Trigonal CsKI2 from first principles

This crystal was derived from CsTlBr2 (P-3m1; itself a randomly generated crystal) by replacing Br by I, then replacing Tl by In, then replacing In by K.

Structure relaxed by PBE in the program VASP. Also run on that structure: G0W0@PBE (ABINIT). Relaxed separately: the machine-learned potential MACE-MPA-0 and r2SCAN (GPAW).

Computing times, on virtual CPUs of a shared server
Method | k-points | One run
PBE (VASP) | 6×6×3 | not given
r2SCAN (GPAW) | 6×6×3 | 2.1 min on 2 CPUs
HSE06@PBE (GPAW) | 4×4×2 | 44 s on 2 CPUs
G0W0@PBE (ABINIT) | 3×3×2 | not given
MACE-MPA-0 | n/a | under 1 s on 1 CPU
One run is the wall time to compute the 4-atom cell from scratch, at fixed geometry with those k-points, plus any analysis of its bands, orbitals and charges, which differs between methods.

The G0W0@PBE gap is rough, as its k-mesh is coarse. Spin-orbit coupling is left out of the properties listed below, though the crystal holds I. The formation energy's elemental references include the I2 molecule.

The crystal is trigonal (P-3m1). Its primitive cell in POSCAR format:
CsKI2
1.0
2.5922 -4.4899 0
2.5922 4.4899 0
0 0 9.1417
I Cs K
2 1 1
Direct
0.3333 0.6667 0.2724
0.6667 0.3333 0.7276
0 0 0
0 0 0.5

At 0 K, PBE finds no imaginary vibration at the zone centre.

Property | Method and value
Band gap (eV) | PBE gives 3.76, G0W0@PBE gives 5.75, r2SCAN gives 4.40
Formation energy (eV/atom) | PBE gives −1.602, MACE-MPA-0 gives −1.628, r2SCAN gives −1.848
Volume per atom (Å³) | PBE gives 53.20, MACE-MPA-0 gives 53.05, r2SCAN gives 51.38
Mean static permittivity | PBE gives 6.1
Bulk modulus (GPa) | PBE gives 9, MACE-MPA-0 gives 10
Harmonic-mean electron mass (m_e) | PBE gives 0.352, r2SCAN gives 0.363
Harmonic-mean hole mass (m_e) | PBE gives 1.25, r2SCAN gives 1.22
Long-wavelength refractive index | PBE gives 1.66
Shear modulus (GPa) | PBE gives 4, MACE-MPA-0 gives 5

In PBE the gap is direct; the valence edge is mainly I p.